Relaxed structures from a DFT study of interstitial H in amorphous In-Ga-Zn oxide (In:Ga:Zn = 4:2:3)

They can include metastable forms and reference structures, such as a clean host or a free molecule. Learned potentials proposed many of the starting structures, and made any amorphous part.

A periodic cell (Ga16HIn32O96Zn24, charge +1), relaxed in r2SCAN:
169
Lattice="12.9333 0 0 0 12.9333 0 0 0 12.9333" pbc="T T T"
In 5.15 7.737 0.022
Zn 3.558 1.943 0.174
Zn 2.889 4.776 0.258
Ga 11.348 8.215 0.491
O 1.991 0.741 0.553
O 5.21 0.916 0.607
Zn 9.903 1.203 0.551
Zn 8.814 10.562 0.643
O 0.21 8.671 0.673
Ga 6.927 1.537 0.804
O 1.358 5.784 0.785
In 11.642 11.493 0.991
O 6.999 3.308 1.085
O 9.665 12.3 1.232
O 8.844 5.658 1.296
Zn 5.455 4.412 1.406
Zn 1.811 7.573 1.402
O 6.548 8.285 1.418
In 3.458 10.264 1.423
O 3.714 3.464 1.52
O 0.169 2.591 1.559
O 3.655 8.156 1.631
O 11.715 4.973 1.807
O 9.813 2.547 2.021
O 10.565 7.756 2.083
Ga 11.542 3.148 2.24
Zn 1.056 0.904 2.258
Zn 7.512 6.865 2.26
O 5.23 10.919 2.333
Zn 5.274 12.861 2.271
O 7.217 0.658 2.446
Ga 10.324 6.001 2.409
O 12.52 12.689 2.421
Zn 0.553 5.389 2.536
O 8.217 10.461 2.468
In 8.183 3.911 2.682
Ga 6.589 9.542 2.739
O 6.535 5.314 2.839
Zn 0.181 9.126 2.845
O 11.357 10.251 2.766
O 1.937 10.179 2.872
Ga 8.433 12.291 2.92
O 0.904 7.246 3.186
In 3.16 3.389 3.52
In 9.8 9.057 3.64
Zn 4.047 7.979 3.663
O 7.948 8.106 3.718
O 1.948 1.681 3.779
O 9.612 5.22 3.924
O 3.797 5.998 3.946
O 11.645 2.776 4.033
O 1.359 4.406 3.991
O 9.846 12.797 4.019
O 4.813 0.275 4.149
O 5.101 3.223 4.14
In 12.002 11.784 4.223
O 5.568 9.198 4.312
Zn 6.256 1.648 4.44
In 9.902 1.877 4.518
O 8.002 2.775 4.492
Zn 0.469 2.729 4.696
In 5.531 5.122 4.691
O 7.44 11.922 4.662
O 12.799 9.754 4.815
In 1.939 6.342 4.924
O 10.851 7.534 4.881
In 1.903 10.197 5.009
In 5.502 11.304 5.015
In 2.876 0.43 5.222
O 0.997 12.26 5.17
O 2.927 8.307 5.284
Zn 6.859 8.027 5.351
Ga 10.28 5.897 5.546
O 9.615 9.881 5.596
O 3.517 11.353 5.647
Ga 12.161 8.408 5.818
O 6.63 6.223 5.921
In 9.177 11.874 5.921
O 3.332 2.24 6.14
O 11.271 12.329 6.127
O 0.546 7.243 6.228
O 11.564 4.881 6.369
O 6.363 1.786 6.472
O 0.14 2.001 6.527
O 9.764 2.104 6.63
Zn 7.968 2.933 6.629
O 2.075 4.911 6.674
Zn 1.732 2.971 7.118
O 9.363 6.585 7.09
O 7.125 8.873 7.084
In 0.124 12.807 7.075
Ga 4.801 2.533 7.216
Zn 2.759 8.319 7.252
In 9.252 8.733 7.274
O 1.582 9.989 7.291
O 5.56 11.451 7.293
O 4.842 4.399 7.36
In 11.488 3.068 7.52
O 2.203 0.151 7.603
In 0.25 5.769 7.614
O 11.553 8.859 7.567
Zn 6.532 0.182 7.683
Zn 6.521 5.536 7.694
O 8.37 12.5 7.688
In 3.276 11.274 7.82
H 11.566 7.939 8.105
Ga 5.9 9.782 8.067
O 7.69 4.058 8.157
Ga 3.296 5.056 8.157
Zn 9.547 0.903 8.314
O 4.093 9.359 8.325
O 2.345 6.822 8.387
O 4.946 1.23 8.623
O 0.195 3.974 8.636
Ga 9.982 5.831 8.694
O 2.715 3.108 8.815
O 11.656 6.718 8.789
O 10.27 4.059 8.947
In 0.216 9.815 8.866
O 12.601 11.797 8.866
O 11.184 1.51 9.161
O 6.035 6.498 9.245
O 8.982 9.091 9.277
In 2.778 1.088 9.389
O 8.145 1.568 9.687
Ga 7.902 3.432 9.877
O 6.207 9.607 9.88
O 3.056 11.633 9.946
In 7.427 7.827 10.037
O 3.361 5.285 10.071
O 9.066 6.467 10.149
In 1.436 4.128 10.326
Ga 2.395 7.086 10.268
O 1.643 8.95 10.265
O 11.938 9.215 10.539
In 11.954 12.904 10.525
In 5.646 1.391 10.625
Zn 12.081 7.241 10.588
O 9.917 12.138 10.631
O 0.972 0.956 10.694
In 10.832 3.034 10.705
O 6.179 3.431 10.676
In 3.665 9.741 10.688
In 9.995 10.043 10.795
O 6.654 12.44 10.783
Ga 8.397 0.177 10.937
In 5.331 5.401 10.884
O 0.849 6.222 10.862
O 3.858 7.719 11.245
O 3.732 1.034 11.265
O 8.998 3.847 11.358
Ga 6.468 10.688 11.376
O 12.512 3.874 11.58
In 2.094 12.4 11.828
O 6.939 6.794 11.87
Zn 0.613 9.703 11.931
O 8.118 10.138 11.89
O 11.331 1.42 12.113
O 2.245 3.321 12.07
In 8.887 5.793 12.13
O 12.814 11.63 12.127
O 11.113 6.731 12.301
O 5.083 9.982 12.346
O 8.207 1.1 12.504
In 0.501 2.139 12.518
Zn 12.715 5.498 12.631
O 2.443 10.481 12.552
O 4.681 5.578 12.913
O 10.564 9.807 12.912

A periodic cell (Ga16HIn32O96Zn24, charge +1), relaxed in HSE06:
169
Lattice="12.9333 0 0 0 12.9333 0 0 0 12.9333" pbc="T T T"
Zn 3.549 1.936 0.176
Zn 2.893 4.776 0.241
O 1.98 0.748 0.546
Zn 9.903 1.204 0.542
Ga 11.344 8.219 0.5
O 5.211 0.93 0.606
Zn 8.827 10.593 0.642
O 0.203 8.683 0.687
Ga 6.93 1.526 0.804
O 1.359 5.775 0.785
In 11.642 11.475 1.013
O 7.006 3.292 1.097
O 9.695 12.307 1.25
O 8.848 5.66 1.283
Zn 5.469 4.412 1.373
Zn 1.804 7.563 1.395
O 6.512 8.272 1.422
In 3.418 10.258 1.439
O 0.128 2.553 1.542
O 3.721 3.475 1.513
O 3.642 8.167 1.606
O 11.718 4.969 1.835
O 9.809 2.563 2.006
O 10.559 7.752 2.086
Ga 11.531 3.15 2.245
Zn 1.043 0.898 2.251
Zn 7.512 6.872 2.253
O 5.205 10.914 2.258
Zn 5.288 12.846 2.266
O 7.215 0.636 2.434
Ga 10.32 5.998 2.401
O 12.565 12.617 2.441
Zn 0.556 5.399 2.543
O 8.193 10.471 2.453
In 8.19 3.907 2.678
Ga 6.562 9.566 2.703
O 6.547 5.303 2.823
O 11.345 10.236 2.795
Zn 0.193 9.124 2.866
O 1.953 10.167 2.913
Ga 8.429 12.286 2.936
O 0.922 7.243 3.191
In 3.148 3.375 3.491
Zn 4.028 8.015 3.662
O 7.95 8.108 3.71
In 9.795 9.043 3.651
O 1.953 1.674 3.776
O 9.609 5.231 3.921
O 3.796 6.041 3.94
O 11.637 2.745 4.026
O 1.379 4.402 3.987
O 9.833 12.808 4.033
O 4.818 0.262 4.152
O 5.058 3.244 4.173
In 12.02 11.763 4.238
O 5.566 9.239 4.289
Zn 6.228 1.672 4.457
In 9.894 1.876 4.529
O 8.002 2.772 4.479
In 5.519 5.149 4.643
Zn 0.463 2.727 4.692
O 7.444 11.9 4.669
O 12.821 9.754 4.832
In 1.954 6.345 4.927
O 10.86 7.539 4.886
In 1.916 10.202 5.042
In 5.513 11.314 5.048
In 2.879 0.424 5.218
O 1.011 12.259 5.194
Zn 6.851 8.04 5.336
O 2.927 8.316 5.306
Ga 10.288 5.903 5.542
O 9.621 9.872 5.607
O 3.525 11.365 5.671
Ga 12.174 8.404 5.82
O 6.555 6.241 5.917
In 9.188 11.86 5.914
O 11.285 12.318 6.116
O 3.327 2.195 6.177
O 0.544 7.22 6.211
O 11.562 4.878 6.364
O 6.359 1.789 6.483
O 0.141 2.007 6.532
O 9.777 2.119 6.625
Zn 7.971 2.922 6.639
O 2.079 4.915 6.679
Zn 1.738 2.972 7.13
O 9.375 6.589 7.088
O 7.136 8.89 7.062
In 0.124 12.816 7.077
Ga 4.795 2.519 7.234
Zn 2.782 8.331 7.277
In 9.252 8.729 7.278
O 1.594 9.99 7.319
O 5.57 11.45 7.296
O 4.827 4.371 7.409
In 11.495 3.076 7.522
O 2.186 0.137 7.646
In 0.243 5.767 7.601
O 11.575 8.858 7.565
Zn 6.545 0.178 7.687
Zn 6.501 5.513 7.682
O 8.39 12.512 7.661
In 3.274 11.281 7.843
H 11.58 7.953 8.095
Ga 5.915 9.783 8.062
O 7.695 4.055 8.163
Ga 3.284 5.051 8.167
Zn 9.563 0.909 8.309
O 2.354 6.823 8.39
O 4.109 9.385 8.35
O 4.944 1.224 8.636
O 0.202 3.99 8.628
Ga 9.997 5.834 8.694
O 2.691 3.101 8.842
O 11.667 6.717 8.781
O 10.29 4.065 8.942
In 0.21 9.836 8.873
O 12.591 11.808 8.863
O 11.2 1.52 9.159
O 6.061 6.474 9.256
O 9.022 9.055 9.28
In 2.76 1.092 9.402
O 8.171 1.567 9.684
O 6.297 9.594 9.844
Ga 7.891 3.419 9.877
In 7.448 7.802 10.029
O 3.042 11.626 9.965
O 3.358 5.285 10.074
O 9.086 6.458 10.157
In 1.423 4.138 10.326
Ga 2.387 7.087 10.264
O 1.621 8.955 10.273
O 11.928 9.232 10.533
In 11.949 12.908 10.526
In 5.622 1.379 10.628
Zn 12.072 7.254 10.581
O 9.918 12.141 10.61
O 0.963 0.944 10.709
In 10.83 3.035 10.693
O 6.175 3.41 10.682
In 3.625 9.747 10.71
In 9.992 10.054 10.791
O 6.649 12.452 10.766
Ga 8.395 0.175 10.93
In 5.331 5.386 10.87
O 0.848 6.223 10.858
O 3.832 7.729 11.247
O 3.72 1.031 11.261
O 9.001 3.852 11.338
Ga 6.479 10.683 11.332
O 12.505 3.87 11.569
In 2.081 12.407 11.835
O 6.952 6.795 11.863
Zn 0.593 9.717 11.94
O 8.133 10.2 11.883
O 11.324 1.43 12.092
O 2.224 3.325 12.063
In 8.879 5.782 12.123
O 12.799 11.638 12.144
O 11.129 6.741 12.308
O 5.095 9.962 12.276
O 8.203 1.075 12.507
In 0.491 2.143 12.507
Zn 12.724 5.502 12.613
O 2.442 10.504 12.568
O 4.691 5.581 12.885
In 5.145 7.747 12.931
O 10.566 9.808 12.913

A periodic cell (Ga16HIn32O96Zn24, charge -1), relaxed in r2SCAN:
169
Lattice="12.9333 0 0 0 12.9333 0 0 0 12.9333" pbc="T T T"
In 5.139 7.695 0.049
O 10.513 9.83 0.003
H 7.162 11.484 0.121
Zn 3.548 1.931 0.186
Zn 2.874 4.759 0.267
O 1.979 0.732 0.543
Zn 9.881 1.201 0.523
Ga 11.331 8.241 0.488
Zn 8.649 10.568 0.517
O 5.194 0.907 0.622
O 0.202 8.679 0.663
Ga 6.921 1.513 0.795
O 1.345 5.77 0.792
In 11.598 11.486 0.982
O 6.976 3.285 1.113
O 9.636 12.3 1.189
O 8.844 5.64 1.317
Zn 5.44 4.398 1.422
Zn 1.795 7.568 1.395
In 3.515 10.229 1.377
O 0.157 2.576 1.538
O 3.693 3.449 1.545
O 6.513 8.247 1.472
O 3.643 8.115 1.645
O 11.709 4.952 1.827
O 9.805 2.543 1.999
O 10.576 7.742 2.084
Ga 11.534 3.126 2.236
Zn 1.05 0.898 2.254
Zn 7.508 6.841 2.289
Zn 5.297 12.831 2.279
O 7.227 0.638 2.429
Ga 10.325 5.992 2.425
O 5.231 10.899 2.405
O 12.513 12.681 2.408
Zn 0.545 5.381 2.544
O 8.255 10.408 2.458
In 8.183 3.894 2.689
O 11.361 10.249 2.749
Zn 0.201 9.138 2.824
Ga 6.618 9.521 2.775
O 1.984 10.169 2.846
O 6.529 5.29 2.864
Ga 8.443 12.252 2.861
O 0.903 7.235 3.178
In 3.16 3.396 3.556
In 9.805 9.049 3.62
Zn 4.061 7.966 3.667
O 7.956 8.075 3.737
O 1.943 1.678 3.781
O 9.619 5.216 3.944
O 11.642 2.719 4.019
O 1.343 4.397 4.002
O 3.786 5.973 3.966
O 9.833 12.771 3.987
O 4.808 0.287 4.155
O 5.101 3.233 4.174
In 12.002 11.771 4.214
O 5.584 9.173 4.343
Zn 6.247 1.644 4.457
In 9.899 1.833 4.532
O 8.003 2.751 4.491
O 7.422 11.916 4.627
Zn 0.459 2.721 4.71
In 5.533 5.135 4.732
O 12.828 9.746 4.762
In 1.919 6.35 4.93
O 10.875 7.547 4.894
In 1.918 10.194 4.99
In 5.496 11.289 5.01
In 2.87 0.437 5.242
O 0.99 12.26 5.173
O 2.935 8.299 5.272
Zn 6.919 8.07 5.415
O 9.552 9.869 5.541
Ga 10.305 5.914 5.563
O 3.516 11.359 5.643
Ga 12.159 8.467 5.869
In 9.15 11.84 5.894
O 6.616 6.258 5.952
O 11.248 12.382 6.098
O 3.321 2.26 6.151
O 0.55 7.27 6.233
O 11.605 4.868 6.333
O 6.354 1.807 6.484
O 0.136 1.99 6.535
O 9.762 2.145 6.624
Zn 7.959 2.956 6.637
O 2.061 4.925 6.682
Zn 1.707 2.991 7.145
O 9.375 6.561 7.103
O 7.191 8.941 7.115
In 0.111 12.779 7.085
Ga 4.793 2.563 7.232
Zn 2.769 8.328 7.244
In 9.403 8.729 7.293
O 1.595 9.988 7.275
O 5.561 11.459 7.295
O 4.847 4.435 7.36
In 11.492 3.089 7.52
O 11.533 9.106 7.458
O 2.205 0.142 7.596
In 0.217 5.81 7.63
O 8.369 12.537 7.645
Zn 6.519 0.186 7.691
Zn 6.544 5.623 7.746
In 3.275 11.252 7.825
Ga 3.294 5.083 8.149
Ga 5.955 9.811 8.125
O 7.64 4.07 8.161
Zn 9.561 0.92 8.273
O 4.131 9.346 8.29
O 2.363 6.833 8.385
O 4.949 1.25 8.628
O 0.22 3.961 8.618
Ga 9.992 5.861 8.742
O 2.73 3.098 8.822
In 0.12 9.721 8.788
O 10.221 4.047 8.937
O 11.676 6.605 8.864
O 12.621 11.765 8.878
O 11.198 1.49 9.149
O 8.964 9.159 9.227
O 6.105 6.589 9.304
In 2.787 1.073 9.387
O 8.214 1.591 9.664
Ga 7.909 3.441 9.872
O 3.103 11.643 9.946
O 6.091 9.728 9.984
O 3.385 5.286 10.058
O 9.069 6.533 10.189
In 7.45 7.975 10.206
O 1.665 8.964 10.218
In 1.451 4.142 10.321
Ga 2.398 7.119 10.264
In 11.938 12.866 10.521
In 5.652 1.364 10.636
Zn 12.077 7.227 10.584
O 11.956 9.198 10.587
O 0.969 0.936 10.685
In 10.825 3.028 10.685
O 6.184 3.418 10.674
In 3.773 9.737 10.654
O 9.886 12.086 10.714
O 6.676 12.421 10.697
In 9.997 9.971 10.794
Ga 8.387 0.191 10.913
In 5.356 5.417 10.881
O 0.882 6.222 10.885
O 3.866 7.707 11.248
O 3.732 1.04 11.273
O 9.006 3.869 11.353
O 12.508 3.871 11.565
Ga 6.564 10.707 11.646
O 8.102 9.566 11.763
In 2.088 12.379 11.816
O 6.909 6.712 11.933
Zn 0.636 9.696 11.891
O 11.319 1.417 12.09
O 2.235 3.314 12.069
In 8.885 5.804 12.143
O 12.804 11.631 12.132
O 11.12 6.733 12.325
O 5.051 9.91 12.437
O 8.191 1.171 12.454
In 0.492 2.124 12.496
O 2.443 10.471 12.534
Zn 12.713 5.5 12.618
O 4.655 5.543 12.921

A periodic cell (Ga16HIn32O96Zn24, charge -1), relaxed in HSE06:
169
Lattice="12.9333 0 0 0 12.9333 0 0 0 12.9333" pbc="T T T"
In 5.137 7.705 0.032
O 10.522 9.827 0.004
H 7.166 11.498 0.093
Zn 3.541 1.92 0.186
Zn 2.879 4.755 0.25
O 1.969 0.736 0.533
Zn 9.884 1.199 0.517
Ga 11.332 8.24 0.497
Zn 8.656 10.573 0.512
O 5.196 0.916 0.625
O 0.199 8.686 0.674
Ga 6.924 1.502 0.793
O 1.347 5.759 0.792
In 11.598 11.465 0.999
O 6.979 3.269 1.127
O 9.657 12.298 1.197
O 8.847 5.641 1.304
Zn 5.452 4.398 1.393
Zn 1.79 7.558 1.388
In 3.493 10.222 1.381
O 0.118 2.538 1.52
O 3.699 3.457 1.538
O 6.48 8.233 1.486
O 3.634 8.124 1.62
O 11.711 4.948 1.857
O 9.802 2.558 1.985
O 10.567 7.737 2.086
Zn 1.037 0.889 2.245
Ga 11.525 3.127 2.24
Zn 7.509 6.846 2.29
O 5.213 10.892 2.35
Zn 5.315 12.819 2.281
O 7.231 0.614 2.411
Ga 10.321 5.989 2.418
O 8.243 10.408 2.446
O 12.543 12.621 2.424
Zn 0.547 5.391 2.549
In 8.189 3.891 2.683
Zn 0.217 9.135 2.843
Ga 6.6 9.538 2.754
O 11.353 10.235 2.775
O 6.539 5.278 2.853
O 2.004 10.158 2.875
Ga 8.446 12.244 2.865
O 0.921 7.232 3.183
In 3.145 3.381 3.526
In 9.8 9.037 3.631
Zn 4.042 8.002 3.663
O 7.956 8.079 3.737
O 1.948 1.67 3.777
O 9.615 5.228 3.942
O 11.633 2.693 4.013
O 1.361 4.394 3.999
O 3.784 6.016 3.961
O 9.819 12.784 3.997
O 4.817 0.281 4.164
O 5.056 3.259 4.205
In 12.018 11.751 4.226
O 5.583 9.209 4.33
Zn 6.217 1.677 4.479
In 9.889 1.834 4.541
O 8.003 2.749 4.477
O 7.425 11.886 4.625
Zn 0.452 2.717 4.706
In 5.519 5.164 4.688
O 12.849 9.748 4.776
In 1.932 6.356 4.933
O 10.884 7.552 4.897
In 1.929 10.203 5.011
In 5.505 11.298 5.041
In 2.873 0.434 5.241
O 1.004 12.263 5.191
O 2.93 8.312 5.286
Zn 6.909 8.08 5.411
Ga 10.311 5.922 5.56
O 9.562 9.863 5.55
O 3.522 11.372 5.662
Ga 12.169 8.466 5.871
In 9.158 11.829 5.881
O 6.552 6.271 5.95
O 11.261 12.367 6.084
O 3.315 2.221 6.187
O 0.545 7.25 6.22
O 11.598 4.866 6.33
O 6.349 1.821 6.498
O 0.136 1.997 6.539
O 9.774 2.159 6.62
Zn 7.964 2.949 6.652
O 2.067 4.932 6.687
O 9.389 6.57 7.103
O 7.2 8.954 7.108
In 0.11 12.788 7.083
Zn 1.711 2.996 7.16
Ga 4.783 2.556 7.253
Zn 2.78 8.341 7.26
In 9.413 8.73 7.299
O 1.598 9.993 7.294
O 5.571 11.46 7.294
O 4.836 4.415 7.409
In 11.5 3.097 7.523
O 11.545 9.098 7.459
O 2.187 0.128 7.635
In 0.208 5.808 7.616
O 8.386 12.555 7.61
Zn 6.529 0.186 7.688
Zn 6.525 5.604 7.74
In 3.267 11.258 7.842
Ga 5.965 9.816 8.123
O 7.653 4.072 8.174
Ga 3.286 5.089 8.157
Zn 9.575 0.926 8.268
O 4.14 9.37 8.301
O 2.375 6.838 8.388
O 4.945 1.244 8.639
O 0.23 3.977 8.608
Ga 9.999 5.863 8.743
O 2.71 3.087 8.848
In 0.112 9.743 8.79
O 10.247 4.054 8.934
O 11.684 6.598 8.859
O 12.604 11.778 8.871
O 11.21 1.498 9.15
O 8.984 9.139 9.23
O 6.128 6.573 9.315
In 2.77 1.075 9.398
O 8.234 1.59 9.664
Ga 7.896 3.427 9.879
O 6.128 9.717 9.968
O 3.102 11.629 9.961
O 3.383 5.287 10.06
O 9.086 6.533 10.198
In 7.464 7.967 10.203
O 1.651 8.971 10.223
In 1.445 4.15 10.316
Ga 2.39 7.126 10.259
In 11.934 12.867 10.524
In 5.632 1.354 10.634
Zn 12.069 7.241 10.575
O 11.946 9.212 10.575
O 0.965 0.919 10.698
In 10.825 3.029 10.675
O 6.178 3.4 10.681
In 3.764 9.738 10.657
O 9.881 12.085 10.704
O 6.675 12.434 10.695
In 9.995 9.977 10.792
Ga 8.386 0.195 10.913
In 5.355 5.414 10.869
O 0.884 6.222 10.879
O 3.851 7.717 11.245
O 3.724 1.033 11.267
O 9.01 3.877 11.335
O 12.506 3.864 11.551
Ga 6.571 10.697 11.624
O 8.115 9.568 11.755
In 2.082 12.381 11.82
O 6.914 6.715 11.927
Zn 0.627 9.708 11.896
O 11.315 1.423 12.07
O 2.218 3.314 12.059
In 8.873 5.797 12.136
O 12.79 11.635 12.143
O 11.138 6.739 12.33
O 5.059 9.896 12.398
O 8.192 1.166 12.455
In 0.487 2.125 12.483
O 2.445 10.492 12.548
Zn 12.728 5.504 12.595
O 4.663 5.547 12.899

A periodic cell (Ga16HIn32O96Zn24, charge -1), relaxed in r2SCAN:
169
Lattice="12.9333 0 0 0 12.9333 0 0 0 12.9333" pbc="T T T"
In 5.156 7.683 0.012
O 10.599 9.845 0.008
Zn 3.549 1.959 0.145
Zn 2.862 4.763 0.275
O 1.98 0.754 0.531
Zn 9.89 1.222 0.527
Ga 11.429 8.271 0.539
O 5.205 0.946 0.558
O 0.279 8.792 0.73
Zn 8.841 10.56 0.664
Ga 6.922 1.573 0.754
O 1.328 5.776 0.76
In 11.65 11.534 0.981
O 7.002 3.341 1.063
O 9.656 12.324 1.215
Zn 5.429 4.406 1.443
O 8.816 5.672 1.379
Zn 1.816 7.561 1.362
O 6.528 8.28 1.417
In 3.489 10.246 1.374
O 0.158 2.63 1.503
O 3.693 3.46 1.554
O 3.661 8.138 1.616
O 11.714 4.997 1.898
O 9.799 2.555 2.014
O 10.602 7.769 2.103
Zn 1.047 0.96 2.23
Ga 11.53 3.167 2.206
Zn 5.27 12.863 2.22
Zn 7.489 6.862 2.263
O 5.252 10.923 2.29
O 7.198 0.678 2.39
O 12.531 12.719 2.409
Zn 0.565 5.4 2.533
Ga 10.312 6.022 2.456
O 8.21 10.494 2.475
In 8.18 3.933 2.692
Ga 6.603 9.545 2.731
Zn 0.249 9.164 2.827
O 11.347 10.287 2.75
O 6.508 5.31 2.863
O 2.013 10.22 2.868
Ga 8.425 12.33 2.89
O 0.951 7.256 3.164
In 3.166 3.383 3.568
In 9.828 9.057 3.645
Zn 4.069 7.993 3.656
O 7.954 8.124 3.686
O 1.922 1.693 3.774
O 11.668 2.742 3.988
O 1.366 4.418 3.995
O 9.605 5.247 3.987
O 3.807 6.017 3.961
O 9.844 12.81 3.984
O 4.779 0.277 4.093
O 5.123 3.226 4.137
In 12.021 11.784 4.196
O 5.599 9.23 4.319
Zn 6.245 1.615 4.415
In 9.937 1.873 4.522
O 8.01 2.739 4.465
O 7.415 12.039 4.642
Zn 0.459 2.765 4.72
In 5.52 5.129 4.733
O 12.841 9.748 4.745
In 1.939 6.375 4.918
O 10.867 7.568 4.928
In 1.93 10.215 5.004
In 5.516 11.325 5.01
In 2.861 0.441 5.211
O 1.003 12.259 5.154
O 2.958 8.334 5.269
Zn 6.96 8.086 5.375
O 9.472 9.874 5.547
Ga 10.302 5.928 5.601
O 3.542 11.381 5.651
O 6.654 6.268 5.897
Ga 12.171 8.485 5.875
In 9.18 11.869 5.875
O 3.3 2.276 6.094
O 11.271 12.353 6.076
O 0.568 7.298 6.229
O 6.319 1.752 6.444
O 11.605 4.877 6.353
O 0.114 1.996 6.533
Zn 7.947 2.895 6.523
O 9.773 2.115 6.625
O 2.095 4.952 6.644
Zn 1.696 3.023 7.124
O 7.219 8.858 7.13
In 0.121 12.797 7.057
Ga 4.763 2.526 7.207
O 9.397 6.593 7.159
Zn 2.773 8.355 7.236
O 4.865 4.412 7.264
In 9.418 8.761 7.335
O 1.609 10.017 7.277
O 5.612 11.42 7.297
O 11.526 9.191 7.431
O 2.207 0.143 7.562
In 11.485 3.093 7.576
In 0.245 5.82 7.614
O 8.4 12.477 7.649
Zn 6.561 0.182 7.681
Zn 6.583 5.56 7.654
In 3.314 11.276 7.816
O 7.647 3.983 8.043
Ga 3.342 5.096 8.095
Ga 5.963 9.747 8.086
Zn 9.528 0.898 8.297
O 2.423 6.845 8.348
O 4.138 9.359 8.317
O 0.304 3.956 8.547
O 4.895 1.163 8.569
O 2.8 3.093 8.763
Ga 10.089 5.911 8.78
O 11.753 6.714 8.839
In 0.115 9.787 8.772
O 12.617 11.836 8.868
O 10.331 4.125 8.984
O 11.068 1.562 9.222
In 2.745 1.081 9.349
O 6.132 6.423 9.263
O 8.998 9.077 9.329
O 7.864 1.403 9.571
Ga 7.67 3.294 9.722
O 6.233 9.52 9.909
O 3.081 11.624 9.922
O 3.412 5.285 10.008
In 7.502 7.752 10.101
Ga 2.426 7.091 10.226
O 1.637 8.942 10.208
In 1.511 4.13 10.282
O 9.175 6.476 10.274
In 11.912 0.018 10.505
O 5.968 3.331 10.543
In 5.586 1.258 10.587
Zn 12.166 7.303 10.577
O 11.975 9.297 10.561
O 9.881 12.129 10.64
O 0.959 0.965 10.65
In 3.651 9.728 10.667
In 10.724 3.167 10.831
O 0.931 6.2 10.835
In 10.012 10.026 10.831
Ga 8.339 0.139 10.908
In 5.346 5.347 10.89
O 6.616 12.338 10.856
O 3.677 0.981 11.242
O 8.694 3.666 11.158
O 3.871 7.711 11.231
Ga 6.478 10.583 11.414
O 12.627 3.838 11.455
In 2.072 12.407 11.798
O 6.944 6.672 11.901
Zn 0.608 9.738 11.884
O 8.129 10.055 11.94
O 2.312 3.305 12.048
O 11.32 1.454 12.117
O 12.812 11.688 12.116
In 8.922 5.53 12.155
O 11.336 6.876 12.311
O 5.059 9.93 12.364
O 8.197 1.092 12.464
In 0.513 2.15 12.468
H 10.49 4.518 12.467
O 2.444 10.49 12.513
Zn 12.687 5.46 12.56
O 4.655 5.546 12.915
